Relaxed structures: P42/mnm GeO2(100) on Ibam SiS2(010)

8 cells of GeO2(100) on 3 of SiS2(010), with [001] along [001]; the film is strained by −3.9% and −4.9% in the plane and +4.8% along its normal. The learned potential PET-MAD placed the film on the substrate, for up to three pairs of terminations. DFT then relaxed up to 6 Å on each side of the interface, with the rest of the substrate held and the rest of the film rigid, and the same atoms of each slab alone.

The interface (64 Ge, 128 O, 48 S and 24 Si atoms), relaxed in r2SCAN+rVV10:
264
Lattice="5.5245 0 0 0 16.7386 0 0 0 51.2" pbc="T T F"
S 2.76 1.646 6.807
S 5.522 3.941 6.811
S 2.76 7.226 6.807
S 5.522 9.521 6.811
S 2.76 12.806 6.807
S 5.522 15.1 6.811
Si 1.379 2.792 7.961
Si 4.141 2.793 7.961
Si 1.379 8.371 7.961
Si 4.141 8.373 7.961
Si 1.379 13.951 7.961
Si 4.141 13.953 7.961
S 5.522 1.631 9.097
S 2.759 3.947 9.103
S 5.522 7.21 9.097
S 2.759 9.527 9.103
S 5.522 12.79 9.097
S 2.759 15.106 9.103
S 2.762 1.167 11.671
S 0 4.412 11.671
S 2.762 6.747 11.671
S 0 9.992 11.671
S 2.762 12.326 11.671
S 0 15.571 11.671
Si 1.381 0 12.799
Si 4.143 0 12.799
Si 1.381 5.58 12.799
Si 4.143 5.58 12.799
Si 1.381 11.159 12.799
Si 4.143 11.159 12.799
S 0 1.167 13.928
S 2.762 4.412 13.928
S 0 6.747 13.928
S 2.762 9.992 13.928
S 0 12.326 13.928
S 2.762 15.571 13.928
S 2.762 1.623 16.418
S 0 3.957 16.418
S 2.762 7.202 16.418
S 0 9.537 16.418
S 2.762 12.782 16.418
S 0 15.116 16.418
Si 1.381 2.79 17.546
Si 4.143 2.79 17.546
Si 1.381 8.369 17.546
Si 4.143 8.369 17.546
Si 1.381 13.949 17.546
Si 4.143 13.949 17.546
S 0 1.623 18.674
S 2.762 3.957 18.674
S 0 7.202 18.674
S 2.762 9.537 18.674
S 0 12.782 18.674
S 2.762 15.116 18.674
S 2.778 1.131 21.201
S 0.019 4.379 21.234
S 2.781 6.706 21.196
S 0.019 10.079 21.178
S 2.781 12.413 21.366
S 0.016 15.55 21.368
Si 1.399 5.562 22.349
Si 4.163 5.562 22.349
Si 1.398 0.055 22.423
Si 4.159 0.055 22.423
Si 1.401 11.15 22.398
Si 4.161 11.15 22.398
S 2.781 9.895 23.421
S 0.017 1.272 23.493
S 2.781 4.42 23.512
S 0.019 6.745 23.46
S 0.019 12.205 23.64
S 2.778 15.757 23.679
O 1.409 1.865 26.338
O 4.167 1.867 26.339
O 1.401 6.04 26.345
O 4.164 6.039 26.343
O 1.403 10.204 26.346
O 4.172 10.205 26.346
O 1.401 14.379 26.322
O 4.167 14.379 26.322
Ge 0.026 1.265 27.294
Ge 2.788 1.261 27.296
Ge 0.021 5.448 27.308
Ge 2.783 5.441 27.302
Ge 0.025 9.619 27.316
Ge 2.787 9.619 27.307
Ge 0.022 13.797 27.295
Ge 2.784 13.804 27.294
O 1.408 0.161 28.023
O 4.17 0.163 28.025
O 1.402 4.346 28.035
O 4.163 4.345 28.035
O 1.409 8.525 28.039
O 4.168 8.527 28.042
O 1.405 12.71 28.032
O 4.163 12.711 28.032
O 0.021 2.308 28.818
O 2.783 2.306 28.816
O 0.024 6.493 28.826
O 2.784 6.488 28.821
O 0.02 10.678 28.823
O 2.784 10.675 28.817
O 0.024 14.863 28.804
O 2.785 14.862 28.802
Ge 1.404 3.277 29.58
Ge 4.163 3.276 29.579
Ge 1.406 7.461 29.584
Ge 4.164 7.46 29.584
Ge 1.404 11.648 29.581
Ge 4.163 11.648 29.582
Ge 1.405 15.831 29.572
Ge 4.167 15.83 29.572
O 2.787 -0.002 30.383
O 0.02 4.178 30.392
O 2.784 4.185 30.389
O 0.023 8.364 30.393
O 2.786 8.37 30.392
O 0.021 12.55 30.39
O 2.784 12.558 30.387
O 0.023 16.731 30.386
O 1.403 2.098 31.082
O 4.167 2.098 31.082
O 1.403 6.282 31.082
O 4.166 6.279 31.08
O 1.403 10.465 31.077
O 4.166 10.468 31.079
O 1.403 14.653 31.079
O 4.166 14.654 31.079
Ge 0.022 1.186 31.886
Ge 2.785 1.186 31.886
Ge 0.022 5.371 31.886
Ge 2.785 5.371 31.886
Ge 0.022 9.556 31.886
Ge 2.785 9.556 31.886
Ge 0.022 13.74 31.886
Ge 2.785 13.74 31.886
O 1.404 0.308 32.721
O 4.166 0.308 32.721
O 1.404 4.493 32.721
O 4.166 4.493 32.721
O 1.404 8.677 32.721
O 4.166 8.677 32.721
O 1.404 12.862 32.721
O 4.166 12.862 32.721
O 0.023 2.401 33.355
O 2.785 2.401 33.355
O 0.023 6.586 33.355
O 2.785 6.586 33.355
O 0.023 10.77 33.355
O 2.785 10.77 33.355
O 0.023 14.955 33.355
O 2.785 14.955 33.355
Ge 1.404 3.278 34.192
Ge 4.166 3.278 34.192
Ge 1.404 7.463 34.192
Ge 4.166 7.463 34.192
Ge 1.404 11.648 34.192
Ge 4.166 11.648 34.192
Ge 1.404 15.832 34.192
Ge 4.166 15.832 34.192
O 0.023 4.158 35.026
O 2.785 4.158 35.026
O 0.023 8.343 35.026
O 2.785 8.343 35.026
O 0.023 12.528 35.026
O 2.785 12.528 35.026
O 0.023 16.712 35.026
O 2.785 16.712 35.026
O 1.404 2.066 35.663
O 4.166 2.066 35.663
O 1.404 6.25 35.663
O 4.166 6.25 35.663
O 1.404 10.435 35.663
O 4.166 10.435 35.663
O 1.404 14.62 35.663
O 4.166 14.62 35.663
Ge 0.022 1.186 36.498
Ge 2.785 1.186 36.498
Ge 0.022 5.371 36.498
Ge 2.785 5.371 36.498
Ge 0.022 9.556 36.498
Ge 2.785 9.556 36.498
Ge 0.022 13.74 36.498
Ge 2.785 13.74 36.498
O 1.404 0.308 37.333
O 4.166 0.308 37.333
O 1.404 4.493 37.333
O 4.166 4.493 37.333
O 1.404 8.677 37.333
O 4.166 8.677 37.333
O 1.404 12.862 37.333
O 4.166 12.862 37.333
O 0.023 2.401 37.967
O 2.785 2.401 37.967
O 0.023 6.586 37.967
O 2.785 6.586 37.967
O 0.023 10.77 37.967
O 2.785 10.77 37.967
O 0.023 14.955 37.967
O 2.785 14.955 37.967
Ge 1.404 3.278 38.804
Ge 4.166 3.278 38.804
Ge 1.404 7.463 38.804
Ge 4.166 7.463 38.804
Ge 1.404 11.648 38.804
Ge 4.166 11.648 38.804
Ge 1.404 15.832 38.804
Ge 4.166 15.832 38.804
O 0.023 0 39.613
O 2.785 0 39.613
O 0.023 4.185 39.613
O 2.785 4.185 39.613
O 0.023 8.369 39.613
O 2.785 8.369 39.613
O 0.023 12.554 39.613
O 2.785 12.554 39.613
O 1.404 2.085 40.302
O 4.166 2.085 40.302
O 1.404 6.27 40.302
O 4.166 6.27 40.302
O 1.404 10.454 40.302
O 4.166 10.454 40.302
O 1.404 14.639 40.302
O 4.166 14.639 40.302
Ge 0.023 1.182 41.109
Ge 2.785 1.182 41.109
Ge 0.023 5.367 41.109
Ge 2.785 5.367 41.109
Ge 0.023 9.551 41.109
Ge 2.785 9.551 41.109
Ge 0.023 13.736 41.109
Ge 2.785 13.736 41.109
O 1.403 0.211 41.875
O 4.166 0.211 41.875
O 1.403 4.396 41.875
O 4.166 4.396 41.875
O 1.403 8.581 41.875
O 4.166 8.581 41.875
O 1.403 12.765 41.875
O 4.166 12.765 41.875
O 0.023 2.248 42.657
O 2.785 2.248 42.657
O 0.023 6.433 42.657
O 2.785 6.433 42.657
O 0.023 10.617 42.657
O 2.785 10.617 42.657
O 0.023 14.802 42.657
O 2.785 14.802 42.657
Ge 1.402 3.339 43.389
Ge 4.165 3.339 43.389
Ge 1.402 7.524 43.389
Ge 4.165 7.524 43.389
Ge 1.402 11.709 43.389
Ge 4.165 11.709 43.389
Ge 1.402 15.893 43.389
Ge 4.165 15.893 43.389
O 0.021 3.915 44.366
O 2.783 3.915 44.366
O 0.021 8.1 44.366
O 2.783 8.1 44.366
O 0.021 12.284 44.366
O 2.783 12.284 44.366
O 0.021 16.469 44.366
O 2.783 16.469 44.366

The strained slab of P42/mnm GeO2(100) alone (64 Ge and 128 O atoms), relaxed in r2SCAN+rVV10:
192
Lattice="5.5245 0 0 0 16.7386 0 0 0 32" pbc="T T F"
O 1.405 1.845 6.983
O 4.166 1.844 6.983
O 1.406 6.03 6.983
O 4.168 6.03 6.984
O 1.403 10.217 6.983
O 4.166 10.217 6.982
O 1.404 14.401 6.983
O 4.166 14.402 6.982
Ge 0.023 1.262 7.954
Ge 2.785 1.262 7.955
Ge 0.025 5.447 7.955
Ge 2.787 5.447 7.955
Ge 0.022 9.633 7.954
Ge 2.785 9.633 7.953
Ge 0.022 13.817 7.953
Ge 2.785 13.818 7.953
O 1.404 0.168 8.692
O 4.167 0.168 8.691
O 1.406 4.354 8.692
O 4.169 4.355 8.692
O 1.404 8.541 8.693
O 4.165 8.54 8.693
O 1.405 12.726 8.692
O 4.165 12.725 8.693
O 0.025 2.315 9.468
O 2.786 2.316 9.469
O 0.024 6.5 9.47
O 2.786 6.501 9.469
O 0.024 10.683 9.47
O 2.785 10.685 9.468
O 0.025 14.87 9.467
O 2.787 14.87 9.468
Ge 1.405 3.287 10.236
Ge 4.168 3.286 10.236
Ge 1.405 7.472 10.236
Ge 4.168 7.472 10.236
Ge 1.404 11.656 10.236
Ge 4.167 11.656 10.236
Ge 1.405 15.841 10.236
Ge 4.168 15.84 10.236
O 0.024 0.008 11.045
O 2.788 0.006 11.045
O 0.024 4.193 11.044
O 2.787 4.192 11.044
O 0.024 8.379 11.043
O 2.787 8.378 11.044
O 0.023 12.563 11.043
O 2.786 12.562 11.043
O 1.405 2.107 11.735
O 4.167 2.105 11.733
O 1.405 6.291 11.734
O 4.167 6.289 11.732
O 1.405 10.474 11.732
O 4.168 10.473 11.732
O 1.405 14.661 11.735
O 4.167 14.66 11.733
Ge 0.024 1.198 12.542
Ge 2.786 1.198 12.542
Ge 0.024 5.382 12.542
Ge 2.786 5.382 12.542
Ge 0.024 9.567 12.542
Ge 2.786 9.567 12.542
Ge 0.024 13.752 12.542
Ge 2.786 13.752 12.542
O 1.405 0.319 13.377
O 4.168 0.319 13.377
O 1.405 4.504 13.377
O 4.168 4.504 13.377
O 1.405 8.688 13.377
O 4.168 8.688 13.377
O 1.405 12.873 13.377
O 4.168 12.873 13.377
O 0.024 2.412 14.011
O 2.787 2.412 14.011
O 0.024 6.597 14.011
O 2.787 6.597 14.011
O 0.024 10.782 14.011
O 2.787 10.782 14.011
O 0.024 14.966 14.011
O 2.787 14.966 14.011
Ge 1.405 3.29 14.848
Ge 4.168 3.29 14.848
Ge 1.405 7.474 14.848
Ge 4.168 7.474 14.848
Ge 1.405 11.659 14.848
Ge 4.168 11.659 14.848
Ge 1.405 15.844 14.848
Ge 4.168 15.844 14.848
O 0.024 4.17 15.682
O 2.786 4.17 15.682
O 0.024 8.354 15.682
O 2.786 8.354 15.682
O 0.024 12.539 15.682
O 2.786 12.539 15.682
O 0.024 16.724 15.682
O 2.786 16.724 15.682
O 1.405 2.077 16.319
O 4.167 2.077 16.319
O 1.405 6.261 16.319
O 4.167 6.261 16.319
O 1.405 10.446 16.319
O 4.167 10.446 16.319
O 1.405 14.631 16.319
O 4.167 14.631 16.319
Ge 0.024 1.198 17.154
Ge 2.786 1.198 17.154
Ge 0.024 5.382 17.154
Ge 2.786 5.382 17.154
Ge 0.024 9.567 17.154
Ge 2.786 9.567 17.154
Ge 0.024 13.752 17.154
Ge 2.786 13.752 17.154
O 1.405 0.319 17.989
O 4.168 0.319 17.989
O 1.405 4.504 17.989
O 4.168 4.504 17.989
O 1.405 8.688 17.989
O 4.168 8.688 17.989
O 1.405 12.873 17.989
O 4.168 12.873 17.989
O 0.024 2.412 18.623
O 2.787 2.412 18.623
O 0.024 6.597 18.623
O 2.787 6.597 18.623
O 0.024 10.782 18.623
O 2.787 10.782 18.623
O 0.024 14.966 18.623
O 2.787 14.966 18.623
Ge 1.405 3.29 19.46
Ge 4.168 3.29 19.46
Ge 1.405 7.474 19.46
Ge 4.168 7.474 19.46
Ge 1.405 11.659 19.46
Ge 4.168 11.659 19.46
Ge 1.405 15.844 19.46
Ge 4.168 15.844 19.46
O 0.024 0.011 20.269
O 2.786 0.011 20.269
O 0.024 4.196 20.269
O 2.786 4.196 20.269
O 0.024 8.38 20.269
O 2.786 8.38 20.269
O 0.024 12.565 20.269
O 2.786 12.565 20.269
O 1.405 2.096 20.958
O 4.168 2.096 20.958
O 1.405 6.281 20.958
O 4.168 6.281 20.958
O 1.405 10.466 20.958
O 4.168 10.466 20.958
O 1.405 14.65 20.958
O 4.168 14.65 20.958
Ge 0.024 1.193 21.765
Ge 2.786 1.193 21.765
Ge 0.024 5.378 21.765
Ge 2.786 5.378 21.765
Ge 0.024 9.562 21.765
Ge 2.786 9.562 21.765
Ge 0.024 13.747 21.765
Ge 2.786 13.747 21.765
O 1.405 0.223 22.531
O 4.167 0.223 22.531
O 1.405 4.407 22.531
O 4.167 4.407 22.531
O 1.405 8.592 22.531
O 4.167 8.592 22.531
O 1.405 12.777 22.531
O 4.167 12.777 22.531
O 0.024 2.259 23.313
O 2.787 2.259 23.313
O 0.024 6.444 23.313
O 2.787 6.444 23.313
O 0.024 10.629 23.313
O 2.787 10.629 23.313
O 0.024 14.813 23.313
O 2.787 14.813 23.313
Ge 1.404 3.35 24.045
Ge 4.166 3.35 24.045
Ge 1.404 7.535 24.045
Ge 4.166 7.535 24.045
Ge 1.404 11.72 24.045
Ge 4.166 11.72 24.045
Ge 1.404 15.905 24.045
Ge 4.166 15.905 24.045
O 0.022 3.926 25.022
O 2.784 3.926 25.022
O 0.022 8.111 25.022
O 2.784 8.111 25.022
O 0.022 12.296 25.022
O 2.784 12.296 25.022
O 0.022 16.48 25.022
O 2.784 16.48 25.022
